Relaxed structures from a DFT study of P at the coincidence interface of Mo(110) with O-terminated α-quartz SiO2(0001)

They can include metastable forms and reference structures, such as a clean host or a free molecule. Learned potentials proposed many of the starting structures, and made any amorphous part.

A periodic cell (Mo100O72PSi30), relaxed in r2SCAN with the first 35 atoms held:
203
Lattice="-5.4572 7.7176 0 -11.8239 -5.1451 0 0.0711 -0.8247 23.7967" pbc="T T T"
Mo -11.497 -1.322 0.016
Mo -6.066 6.372 0.036
Mo -10.755 -3.882 0.142
Mo -14.227 -1.244 0.085
Mo -3.311 -1.147 0.101
Mo -9.755 1.146 0.109
Mo -10.728 4.047 0.104
Mo -8.928 -1.288 0.152
Mo -15.163 1.236 0.177
Mo -4.249 1.394 0.173
Mo -5.194 3.97 0.153
Si -12.531 -2.792 21.05
Si -7.523 -2.19 21.165
Si -2.848 -1.933 21.163
Si -14.877 1.474 21.179
Si -10.098 1.715 21.177
Si -5.642 1.717 21.191
O -11.284 -2.181 21.86
O -13.486 1.748 22.001
O -7.02 1.66 22.048
O -8.462 -3.113 22.134
O -4.182 -2.129 22.053
O -1.855 1.932 22.136
O -6.837 -1.115 22.19
O -10.925 0.724 22.181
O -9.459 2.805 22.216
O -1.784 -1.354 22.317
O -4.506 1.902 22.337
O -16.039 1.476 22.351
Mo -13.236 3.101 23.634
Mo -7.103 0.399 23.694
Mo -1.542 0.508 23.728
Mo -12.432 0.595 23.664
Mo -7.851 2.904 23.659
Mo -5.852 -2.061 23.792
Mo -11.585 2.62 2.141
Mo -11.581 -5.104 2.21
Mo -9.725 -2.565 2.225
Mo -7.02 -2.511 2.249
Mo -13.321 0.014 2.231
Mo -10.665 0.044 2.245
Mo -7.888 -0.005 2.247
Mo -5.202 0.037 2.206
Mo -14.247 2.588 2.198
Mo -8.794 2.591 2.155
Mo -6.117 2.618 2.204
Mo -3.337 2.594 2.226
Mo -9.713 5.157 2.212
Mo -7.016 5.183 2.207
Mo -12.468 -2.543 2.253
Mo -2.427 0.028 2.282
Mo -4.252 5.176 2.261
Mo -6.079 -1.272 4.448
Mo -9.745 1.321 4.432
Mo -7.004 1.313 4.448
Mo -13.355 3.882 4.447
Mo -10.623 3.879 4.433
Mo -7.913 3.882 4.443
Mo -10.629 -3.835 4.472
Mo -14.269 -1.252 4.477
Mo -11.542 -1.274 4.485
Mo -3.363 -1.255 4.456
Mo -8.832 -1.244 4.463
Mo -15.182 1.318 4.46
Mo -12.452 1.317 4.457
Mo -4.266 1.311 4.468
Mo -1.538 1.319 4.464
Mo -5.181 3.876 4.46
Mo -6.079 6.448 4.472
Mo -11.542 -5.096 6.681
Mo -12.456 -2.542 6.698
Mo -9.724 -2.547 6.695
Mo -7 -2.548 6.657
Mo -13.365 0.021 6.685
Mo -10.646 0.028 6.699
Mo -7.916 0.026 6.665
Mo -5.166 0.033 6.669
Mo -2.432 0.028 6.694
Mo -14.279 2.607 6.685
Mo -11.551 2.596 6.678
Mo -8.829 2.595 6.667
Mo -6.085 2.604 6.662
Mo -3.353 2.601 6.695
Mo -9.719 5.161 6.675
Mo -6.991 5.18 6.675
Mo -4.257 5.173 6.691
Mo -6.112 -1.26 8.834
Mo -10.619 -3.795 8.932
Mo -14.273 -1.26 8.942
Mo -3.35 -1.255 8.913
Mo -8.849 -1.22 8.905
Mo -15.193 1.332 8.895
Mo -12.454 1.328 8.888
Mo -9.746 1.315 8.945
Mo -7.011 1.33 8.88
Mo -4.219 1.271 8.884
Mo -13.357 3.871 8.936
Mo -10.64 3.873 8.905
Mo -7.881 3.851 8.875
Mo -5.164 3.91 8.928
Mo -6.083 6.47 8.883
Mo -11.547 -1.249 9.011
Mo -1.515 1.332 9.002
P -9.319 4.809 10.718
Mo -11.515 -5.089 11.03
Mo -7.072 -2.468 11.042
Mo -7.79 0.015 10.977
Mo -5.215 -0.001 10.97
Mo -13.414 0.111 11.025
Mo -5.946 2.459 10.994
Mo -6.932 5.331 11.027
Mo -11.591 2.503 11.113
Mo -4.313 5.206 11.124
Mo -9.495 -2.474 11.211
Mo -10.832 -0.02 11.231
Mo -2.289 0.108 11.193
Mo -8.955 2.422 11.23
Mo -14.262 2.579 11.159
Mo -3.513 2.558 11.197
O -7.204 3.259 12.445
O -10.218 -4.064 12.506
O -14.715 -0.935 12.481
O -4.165 -0.717 12.539
O -11.535 4.452 12.6
O -8.555 0.917 12.741
O -9.993 -1.249 12.83
O -12.373 -0.204 12.778
O -0.651 0.198 12.842
O -2.968 1.455 12.847
O -5.702 5.262 12.766
O -12.927 2.397 12.862
Si -6.444 4.11 13.624
Si -13.579 -0.786 13.694
Si -3.692 0.278 13.718
Si -11.18 -4.65 13.765
Si -9.135 -0.215 13.762
Si -12.141 3.498 13.766
O -13.118 -2.162 14.345
O -15.745 1.846 14.303
O -5.362 3.229 14.416
O -7.911 -0.938 14.529
O -10.888 2.895 14.602
O -2.635 -0.457 14.693
O -4.924 0.711 14.662
O -7.512 4.685 14.665
O -7.689 -3.516 14.816
O -10.115 0.408 14.879
O -14.15 0.021 14.96
O -11.511 -3.883 15.149
Si -5.429 2.003 15.463
Si -7.818 -2.124 15.626
Si -15.191 1.073 15.595
Si -8.058 5.905 15.556
Si -12.544 -2.771 15.712
Si -10.542 1.739 15.675
O -4.06 -2.264 16.047
O -6.925 1.757 15.983
O -4.627 5.539 16.357
O -9.152 -2.158 16.502
O -11.846 1.417 16.542
O -6.568 -1.896 16.597
O -11.724 -1.741 16.649
O -1.933 1.819 16.623
O -14.39 1.957 16.69
O -9.367 2.194 16.681
O -4.509 2.36 16.721
O -7.125 6.189 16.834
Si -5.106 -2.012 17.237
Si -7.894 1.905 17.262
Si -10.367 -1.895 17.516
Si -5.665 6.056 17.491
Si -13.028 1.8 17.555
Si -3.144 2.354 17.559
O -4.752 -0.618 17.967
O -11.534 -5.394 18.052
O -14.739 -1.289 18.093
O -7.807 0.538 18.129
O -7.473 3.146 18.197
O -12.735 3.204 18.307
O -10.476 4.497 18.308
O -10.134 -0.55 18.386
O -10.433 -3.122 18.542
O -13.116 0.637 18.664
O -5.766 5.056 18.742
O -3.31 1.39 18.834
Si -10.952 -4.467 19.226
Si -8.79 -0.168 19.21
Si -13.931 -0.59 19.304
Si -4.116 0.07 19.272
Si -11.501 3.671 19.25
Si -6.676 3.897 19.378
O -8.213 -1.511 19.874
O -10.871 2.356 19.92
O -12.982 -1.697 19.958
O -3.026 -0.871 19.979
O -15.184 2.573 20.038
O -5.647 2.94 20.151
O -12.142 -4.154 20.266
O -5.313 0.401 20.31
O -8.978 0.839 20.435
O -6.41 -3.127 20.502
O -14.886 0.018 20.463
O -7.727 4.448 20.474

A periodic cell (Mo100O72PSi30), relaxed in r2SCAN with the first 35 atoms held:
203
Lattice="-5.4572 7.7176 0 -11.8239 -5.1451 0 0.0711 -0.8247 23.7967" pbc="T T T"
Mo -11.497 -1.322 0.016
Mo -6.066 6.372 0.036
Mo -10.755 -3.882 0.142
Mo -14.227 -1.244 0.085
Mo -3.311 -1.147 0.101
Mo -9.755 1.146 0.109
Mo -10.728 4.047 0.104
Mo -8.928 -1.288 0.152
Mo -15.163 1.236 0.177
Mo -4.249 1.394 0.173
Mo -5.194 3.97 0.153
Si -12.531 -2.792 21.05
Si -7.523 -2.19 21.165
Si -2.848 -1.933 21.163
Si -14.877 1.474 21.179
Si -10.098 1.715 21.177
Si -5.642 1.717 21.191
O -11.284 -2.181 21.86
O -13.486 1.748 22.001
O -7.02 1.66 22.048
O -8.462 -3.113 22.134
O -4.182 -2.129 22.053
O -1.855 1.932 22.136
O -6.837 -1.115 22.19
O -10.925 0.724 22.181
O -9.459 2.805 22.216
O -1.784 -1.354 22.317
O -4.506 1.902 22.337
O -16.039 1.476 22.351
Mo -13.236 3.101 23.634
Mo -7.103 0.399 23.694
Mo -1.542 0.508 23.728
Mo -12.432 0.595 23.664
Mo -7.851 2.904 23.659
Mo -5.852 -2.061 23.792
Mo -11.603 2.614 2.143
Mo -11.596 -5.108 2.214
Mo -9.744 -2.568 2.231
Mo -13.336 0.01 2.239
Mo -10.681 0.043 2.248
Mo -5.219 0.034 2.204
Mo -14.264 2.585 2.204
Mo -8.814 2.588 2.155
Mo -6.138 2.615 2.202
Mo -3.351 2.594 2.228
Mo -9.731 5.155 2.216
Mo -7.032 5.177 2.212
Mo -12.48 -2.546 2.254
Mo -7.038 -2.518 2.253
Mo -7.908 -0.009 2.251
Mo -2.441 0.026 2.282
Mo -4.267 5.177 2.263
Mo -6.117 -1.283 4.449
Mo -9.775 1.313 4.444
Mo -7.043 1.309 4.44
Mo -10.658 3.871 4.444
Mo -7.946 3.876 4.446
Mo -10.661 -3.84 4.484
Mo -14.296 -1.254 4.482
Mo -11.573 -1.284 4.494
Mo -8.865 -1.254 4.473
Mo -3.398 -1.264 4.454
Mo -15.218 1.308 4.474
Mo -12.483 1.312 4.47
Mo -4.306 1.308 4.463
Mo -1.571 1.31 4.472
Mo -13.393 3.87 4.457
Mo -5.213 3.868 4.461
Mo -6.114 6.441 4.477
Mo -5.234 0.017 6.643
Mo -11.594 -5.119 6.702
Mo -12.499 -2.56 6.731
Mo -9.778 -2.572 6.726
Mo -7.05 -2.565 6.675
Mo -13.413 0.003 6.702
Mo -10.699 0.01 6.712
Mo -7.962 -0.001 6.673
Mo -2.484 0.025 6.673
Mo -14.331 2.597 6.711
Mo -11.605 2.585 6.698
Mo -8.863 2.572 6.685
Mo -6.148 2.604 6.658
Mo -3.409 2.603 6.681
Mo -9.776 5.145 6.665
Mo -7.044 5.159 6.687
Mo -4.31 5.167 6.705
Mo -4.313 1.31 8.811
Mo -6.13 -1.296 8.889
Mo -3.449 -1.338 8.857
Mo -8.915 -1.248 8.915
Mo -15.269 1.319 8.93
Mo -12.537 1.295 8.898
Mo -9.776 1.284 8.921
Mo -7.042 1.312 8.893
Mo -1.609 1.305 8.945
Mo -10.705 3.847 8.92
Mo -5.245 3.923 8.948
Mo -6.187 6.445 8.902
Mo -10.695 -3.842 9.025
Mo -14.35 -1.289 8.965
Mo -13.444 3.866 8.979
Mo -8.003 3.873 8.954
Mo -11.605 -1.277 9.054
P -5.339 0.193 10.817
Mo -2.761 -0.068 10.944
Mo -6.089 2.58 10.942
Mo -11.724 -5.216 11.017
Mo -7.873 0.014 10.953
Mo -11.556 2.469 10.967
Mo -7.113 -2.367 11.079
Mo -13.542 0.092 11.063
Mo -4.368 5.185 11.144
Mo -10.865 -0.049 11.227
Mo -3.605 2.432 11.187
Mo -14.264 2.615 11.242
Mo -9.016 2.596 11.207
Mo -9.84 5.001 11.22
Mo -7.097 5.262 11.188
Mo -9.569 -2.477 11.296
O -14.726 -1.117 12.483
O -7.344 3.41 12.483
O -3.262 -1.413 12.638
O -8.562 0.957 12.713
O -2.945 1.137 12.723
O -12.626 2.724 12.73
O -9.682 -3.866 12.809
O -5.89 -2.707 12.809
O -12.464 -0.152 12.799
O -12.08 -4.764 12.878
O -10.059 -1.182 12.855
O -5.67 5.218 12.851
Si -13.582 -0.925 13.696
Si -3.371 -0.1 13.686
Si -11.886 3.768 13.741
Si -6.377 4.021 13.683
Si -10.795 -4.547 13.811
Si -9.159 -0.149 13.752
O -5.359 2.87 14.156
O -13.015 -2.285 14.32
O -15.545 1.809 14.297
O -7.957 -0.888 14.534
O -4.747 0.34 14.462
O -10.665 3.075 14.563
O -7.522 -3.452 14.825
O -10.139 0.521 14.836
O -2.344 -0.529 14.853
O -7.228 4.56 14.93
O -14.188 -0.191 14.992
O -11.2 -3.822 15.206
Si -5.202 1.689 15.261
Si -7.735 -2.065 15.621
Si -15.109 0.987 15.596
Si -10.371 1.894 15.64
Si -12.326 -2.776 15.698
Si -7.863 5.82 15.716
O -6.599 1.505 16.035
O -9.372 5.409 16.08
O -4.112 2.196 16.326
O -4.591 5.549 16.363
O -6.433 -1.78 16.506
O -11.557 -1.627 16.545
O -9.061 2.221 16.524
O -8.994 -2.169 16.595
O -11.629 1.676 16.603
O -14.25 1.865 16.64
O -13.425 -3.359 16.735
O -7.059 6.152 17.059
Si -5.026 -2.033 17.214
Si -7.646 1.869 17.211
Si -2.964 2.301 17.446
Si -10.273 -1.836 17.508
Si -12.919 1.806 17.547
Si -5.538 6.068 17.575
O -14.685 -1.326 18.009
O -4.668 -0.675 17.988
O -11.368 -5.376 18.06
O -7.217 3.159 18.093
O -7.698 0.574 18.182
O -10.506 4.436 18.246
O -10.052 -0.474 18.35
O -12.797 3.189 18.385
O -10.448 -3.034 18.561
O -12.993 0.564 18.573
O -3.318 1.401 18.732
O -5.596 5.089 18.847
Si -10.899 -4.406 19.247
Si -13.897 -0.597 19.231
Si -8.729 -0.125 19.214
Si -4.08 0.091 19.264
Si -11.518 3.67 19.255
Si -6.589 3.935 19.367
O -8.21 -1.492 19.885
O -10.878 2.362 19.93
O -13.004 -1.702 19.963
O -2.998 -0.791 20.048
O -15.155 2.653 20.108
O -12.136 -4.142 20.249
O -5.628 2.983 20.217
O -5.306 0.436 20.268
O -14.855 0.076 20.358
O -8.957 0.868 20.441
O -7.741 4.488 20.372
O -6.387 -3.095 20.492

A periodic cell (Mo100O72PSi30), relaxed in r2SCAN with the first 35 atoms held:
203
Lattice="-5.4572 7.7176 0 -11.8239 -5.1451 0 0.0711 -0.8247 23.7967" pbc="T T T"
Mo -11.497 -1.322 0.016
Mo -6.066 6.372 0.036
Mo -10.755 -3.882 0.142
Mo -14.227 -1.244 0.085
Mo -3.311 -1.147 0.101
Mo -9.755 1.146 0.109
Mo -10.728 4.047 0.104
Mo -8.928 -1.288 0.152
Mo -15.163 1.236 0.177
Mo -4.249 1.394 0.173
Mo -5.194 3.97 0.153
Si -12.531 -2.792 21.05
Si -7.523 -2.19 21.165
Si -2.848 -1.933 21.163
Si -14.877 1.474 21.179
Si -10.098 1.715 21.177
Si -5.642 1.717 21.191
O -11.284 -2.181 21.86
O -13.486 1.748 22.001
O -7.02 1.66 22.048
O -8.462 -3.113 22.134
O -4.182 -2.129 22.053
O -1.855 1.932 22.136
O -6.837 -1.115 22.19
O -10.925 0.724 22.181
O -9.459 2.805 22.216
O -1.784 -1.354 22.317
O -4.506 1.902 22.337
O -16.039 1.476 22.351
Mo -13.236 3.101 23.634
Mo -7.103 0.399 23.694
Mo -1.542 0.508 23.728
Mo -12.432 0.595 23.664
Mo -7.851 2.904 23.659
Mo -5.852 -2.061 23.792
Mo -11.587 2.621 2.148
Mo -11.581 -5.101 2.215
Mo -9.723 -2.565 2.227
Mo -13.322 0.016 2.228
Mo -10.665 0.048 2.243
Mo -5.201 0.039 2.209
Mo -14.249 2.588 2.201
Mo -8.792 2.597 2.153
Mo -6.117 2.62 2.205
Mo -3.334 2.595 2.229
Mo -9.715 5.16 2.216
Mo -7.017 5.187 2.21
Mo -12.467 -2.539 2.256
Mo -7.021 -2.509 2.252
Mo -7.891 -0.002 2.252
Mo -2.425 0.03 2.28
Mo -4.251 5.177 2.265
Mo -9.742 1.324 4.444
Mo -10.622 3.885 4.436
Mo -7.915 3.884 4.448
Mo -10.628 -3.835 4.471
Mo -11.54 -1.271 4.472
Mo -6.077 -1.269 4.452
Mo -14.267 -1.248 4.477
Mo -8.831 -1.239 4.461
Mo -3.362 -1.247 4.464
Mo -15.175 1.319 4.468
Mo -12.447 1.327 4.458
Mo -7.006 1.314 4.451
Mo -4.265 1.318 4.473
Mo -1.538 1.324 4.468
Mo -13.361 3.895 4.465
Mo -5.182 3.88 4.462
Mo -6.083 6.453 4.48
Mo -11.538 -5.087 6.69
Mo -12.439 -2.529 6.688
Mo -9.719 -2.542 6.698
Mo -6.994 -2.544 6.672
Mo -13.358 0.027 6.679
Mo -10.643 0.03 6.691
Mo -7.906 0.023 6.666
Mo -5.176 0.038 6.683
Mo -2.427 0.04 6.703
Mo -14.275 2.606 6.687
Mo -11.544 2.605 6.686
Mo -8.815 2.614 6.673
Mo -6.087 2.611 6.676
Mo -3.353 2.607 6.689
Mo -9.727 5.173 6.686
Mo -6.987 5.181 6.686
Mo -4.264 5.18 6.69
Mo -10.607 -3.799 8.937
Mo -14.297 -1.259 8.909
Mo -8.891 -1.253 8.907
Mo -6.078 -1.273 8.887
P -11.564 -1.247 8.949
Mo -3.35 -1.24 8.916
Mo -15.175 1.333 8.89
Mo -12.451 1.306 8.864
Mo -9.704 1.326 8.888
Mo -7.007 1.342 8.886
Mo -4.216 1.291 8.893
Mo -10.613 3.879 8.946
Mo -7.921 3.898 8.936
Mo -5.158 3.913 8.934
Mo -6.073 6.479 8.871
Mo -1.492 1.374 9.02
Mo -13.352 3.872 8.952
Mo -7.933 0 10.936
Mo -5.2 0.036 10.932
Mo -6.991 5.321 10.93
Mo -11.464 -5.111 11.025
Mo -13.41 0.063 11.001
Mo -11.486 2.409 10.955
Mo -5.968 2.435 11.042
Mo -7.111 -2.389 11.104
Mo -10.783 -0.022 11.114
Mo -4.278 5.207 11.117
Mo -2.251 0.09 11.164
Mo -3.526 2.536 11.204
Mo -14.184 2.575 11.16
Mo -9.478 -2.535 11.273
Mo -8.752 2.805 11.277
Mo -9.744 4.967 11.251
O -10.175 -4.17 12.53
O -14.714 -0.979 12.487
O -4.118 -0.842 12.487
O -9.017 0.801 12.526
O -12.667 2.641 12.715
O -7.18 2.806 12.744
O -5.805 5.041 12.656
O -5.882 -2.84 12.765
O -12.419 -0.087 12.801
O -0.637 0.123 12.825
O -2.965 1.367 12.818
O -10.153 -1.422 12.862
Si -13.57 -0.786 13.693
Si -9.341 -0.294 13.714
Si -3.682 0.19 13.684
Si -11.934 3.689 13.718
Si -6.456 3.949 13.657
Si -11.174 -4.73 13.763
O -13.07 -2.177 14.299
O -15.802 1.725 14.306
O -8.025 -0.885 14.457
O -10.74 2.97 14.549
O -5.277 3.247 14.504
O -4.929 0.666 14.583
O -2.635 -0.532 14.666
O -7.506 4.615 14.673
O -7.562 -3.449 14.772
O -10.241 0.399 14.854
O -14.154 -0.041 14.996
O -11.489 -3.926 15.126
Si -5.375 1.948 15.456
Si -7.799 -2.057 15.561
Si -15.203 1.011 15.617
Si -10.525 1.783 15.631
Si -8.043 5.843 15.555
Si -12.499 -2.783 15.672
O -6.869 1.714 15.987
O -4.052 -2.294 16.051
O -4.612 5.486 16.42
O -9.102 -2.187 16.479
O -6.543 -1.747 16.509
O -11.848 1.575 16.5
O -11.667 -1.748 16.591
O -1.869 1.81 16.61
O -9.321 2.145 16.637
O -14.409 1.956 16.667
O -4.444 2.227 16.721
O -7.111 6.166 16.821
Si -5.12 -1.984 17.21
Si -7.856 1.886 17.248
Si -10.326 -1.909 17.481
Si -13.045 1.827 17.533
Si -5.665 6.045 17.514
Si -3.085 2.315 17.556
O -4.72 -0.619 17.965
O -11.536 -5.396 18.051
O -14.726 -1.319 18.082
O -7.774 0.542 18.149
O -7.461 3.149 18.174
O -10.102 -0.559 18.346
O -10.562 4.5 18.256
O -12.801 3.199 18.358
O -10.422 -3.128 18.515
O -13.094 0.611 18.59
O -3.244 1.371 18.847
O -5.79 5.075 18.784
Si -10.948 -4.462 19.218
Si -8.78 -0.17 19.203
Si -13.915 -0.591 19.276
Si -4.091 0.071 19.272
Si -11.532 3.67 19.251
Si -6.693 3.893 19.382
O -8.211 -1.516 19.872
O -10.863 2.368 19.915
O -12.971 -1.687 19.96
O -3.011 -0.881 19.976
O -15.189 2.581 20.045
O -5.658 2.937 20.149
O -12.139 -4.144 20.255
O -5.291 0.408 20.305
O -14.867 0.034 20.43
O -8.989 0.829 20.431
O -6.402 -3.124 20.511
O -7.752 4.432 20.478

A slab (Mo101O72PSi30, net moment 3.5 μB), relaxed in r2SCAN with the first 35 atoms held:
204
Lattice="-5.4572 7.7176 0 -11.8239 -5.1451 0 0 0 35.64" pbc="T T F"
Si -12.531 -2.792 15.338
Si -7.523 -2.19 15.453
Si -14.877 1.474 15.468
Si -10.098 1.715 15.466
Si -5.642 1.717 15.479
Si -8.305 5.784 15.452
O -11.284 -2.181 16.149
O -13.486 1.748 16.289
O -7.02 1.66 16.337
O -9.639 5.588 16.342
O -8.462 -3.113 16.423
O -1.855 1.932 16.425
O -6.837 -1.115 16.478
O -10.925 0.724 16.47
O -9.459 2.805 16.505
O -16.039 1.476 16.639
O -4.506 1.902 16.625
O -7.241 6.363 16.605
Mo -7.851 2.904 17.947
Mo -13.236 3.101 17.922
Mo -7.103 0.399 17.982
Mo -1.542 0.508 18.017
Mo -12.432 0.595 17.952
Mo -11.426 -2.147 18.101
Mo -5.852 -2.061 18.081
Mo -5.995 5.548 18.121
Mo -8.857 -2.112 18.238
Mo -9.684 0.322 18.194
Mo -16.141 3.01 18.227
Mo -5.123 3.145 18.238
Mo -2.332 3.076 18.17
Mo -10.656 3.222 18.189
Mo -8.697 5.745 18.187
Mo -15.092 0.411 18.263
Mo -4.177 0.569 18.258
O -3.874 0.291 6.492
O -6.858 4.265 6.545
O -13.823 -0.543 6.609
O -9.388 -0.778 6.688
O -11.231 -3.999 6.814
O -12.009 2.931 6.918
O -3.33 3.767 7
O -8 1.277 7.315
O -9.921 -3.283 7.419
O -9.954 5.667 7.539
O -5.905 -2.197 7.777
Si -3.969 -0.492 7.884
Si -8.967 0.09 7.99
O -8.259 2.534 7.99
Si -6.903 3.52 7.965
Si -13.981 -1.155 8.092
Si -11.818 3.938 8.132
Si -10.669 -4.449 8.262
O -5.563 2.696 8.346
O -13.08 -2.352 8.648
O -2.559 -0.819 8.646
O -15.461 1.848 8.55
O -10.201 0.739 8.816
O -4.868 0.256 9.015
O -13.179 4.336 8.968
O -8.107 -0.748 9.07
O -10.794 3.3 9.223
O -7.205 4.453 9.263
O -14.237 -0.261 9.405
O -11.476 -4.098 9.623
Si -5.31 1.693 9.578
Si -7.912 5.783 9.811
Si -7.825 -2.079 9.92
Si -15.127 0.993 9.877
Si -10.45 1.889 9.912
Si -12.442 -2.866 10.034
O -6.648 1.542 10.449
O -9.36 5.409 10.406
O -4.202 2.337 10.572
O -4.635 5.594 10.606
O -6.489 -1.937 10.806
O -11.582 -1.734 10.814
O -11.699 1.449 10.842
O -14.294 1.871 10.947
O -9.188 2.04 10.91
O -9.031 -2.299 10.962
O -1.73 1.793 11.096
O -7.076 6.385 11.061
Si -5.057 -2.093 11.481
Si -7.755 1.781 11.564
Si -3.107 2.33 11.74
Si -5.655 6.104 11.743
Si -10.324 -1.903 11.811
Si -12.938 1.745 11.806
O -4.79 -0.736 12.311
O -16.901 2.289 12.413
O -2.977 3.821 12.37
O -7.728 0.453 12.499
O -7.437 3.045 12.526
O -12.76 3.138 12.628
O -10.472 4.395 12.55
O -10.125 -0.534 12.661
O -10.537 -3.06 12.906
O -13.06 0.552 12.898
O -3.475 1.392 13
O -5.818 5.05 12.958
Si -13.952 -0.614 13.542
Si -8.798 -0.182 13.512
Si -4.157 0.047 13.539
Si -11.519 3.651 13.52
Si -10.944 -4.45 13.56
Si -6.672 3.889 13.647
O -8.302 -1.534 14.225
O -13.036 -1.719 14.263
O -3.034 -0.809 14.323
O -10.91 2.357 14.256
O -15.162 2.642 14.401
O -5.639 2.99 14.502
O -12.145 -4.182 14.613
O -5.335 0.403 14.608
O -14.884 0.047 14.71
O -8.981 0.84 14.737
O -7.734 4.463 14.744
O -11.863 4.623 14.756
Mo -11.512 1.798 20.228
Mo -8.725 1.764 20.247
Mo -12.398 -3.367 20.338
Mo -9.652 -3.392 20.311
Mo -13.25 -0.81 20.315
Mo -10.593 -0.781 20.332
Mo -7.817 -0.83 20.333
Mo -5.133 -0.787 20.292
Mo -14.175 1.76 20.282
Mo -6.051 1.795 20.29
Mo -3.267 1.77 20.311
Mo -9.641 4.335 20.304
Mo -12.404 4.379 20.338
Mo -6.948 4.354 20.297
Mo -4.184 4.352 20.348
Mo -5.144 6.932 20.293
Mo -2.356 -0.798 20.373
Mo -8.755 -2.072 22.548
Mo -6.01 -2.097 22.543
Mo -15.112 0.492 22.541
Mo -12.377 0.493 22.546
Mo -9.668 0.5 22.517
Mo -6.935 0.484 22.544
Mo -1.476 0.484 22.545
Mo -13.283 3.057 22.537
Mo -10.553 3.053 22.528
Mo -7.841 3.057 22.54
Mo -8.757 5.634 22.544
Mo -11.467 -2.098 22.556
Mo -4.211 0.489 22.557
Mo -5.113 3.049 22.552
Mo -16.013 3.052 22.551
Mo -2.377 3.069 22.559
Mo -6.014 5.619 22.564
Mo -12.382 -3.37 24.757
Mo -9.646 -3.374 24.773
Mo -13.295 -0.795 24.761
Mo -10.558 -0.793 24.773
Mo -7.838 -0.795 24.77
Mo -5.107 -0.8 24.783
Mo -2.383 -0.803 24.778
Mo -14.206 1.773 24.784
Mo -11.473 1.771 24.771
Mo -8.748 1.775 24.774
Mo -6.022 1.778 24.778
Mo -3.294 1.768 24.773
Mo -12.384 4.343 24.767
Mo -9.655 4.344 24.779
Mo -6.931 4.349 24.772
Mo -4.192 4.341 24.794
Mo -5.105 6.916 24.769
Mo -11.482 -2.086 26.98
Mo -8.743 -2.094 27.019
Mo -6.016 -2.083 27.024
Mo -15.111 0.486 27.018
Mo -12.39 0.492 27.013
Mo -9.671 0.475 27.026
Mo -6.932 0.487 27.029
Mo -4.204 0.495 27.022
Mo -1.463 0.488 26.986
Mo -16.035 3.067 27.007
Mo -13.289 3.06 27.025
Mo -10.569 3.069 27.024
Mo -7.834 3.051 27.027
Mo -5.112 3.061 27.023
Mo -2.365 3.052 27.011
Mo -8.732 5.643 27.03
Mo -6.011 5.628 27.017
P -12.382 -3.368 29.109
Mo -9.685 -3.369 29.097
Mo -13.294 -0.822 29.106
Mo -10.595 -0.814 29.133
Mo -7.827 -0.8 29.138
Mo -5.123 -0.8 29.141
Mo -2.351 -0.779 29.133
Mo -14.183 1.761 29.136
Mo -11.493 1.782 29.15
Mo -8.771 1.751 29.144
Mo -3.259 1.777 29.101
Mo -9.632 4.37 29.14
Mo -4.218 4.362 29.138
Mo -5.106 6.944 29.106
Mo -6.023 1.778 29.152
Mo -12.378 4.34 29.152
Mo -6.906 4.334 29.154
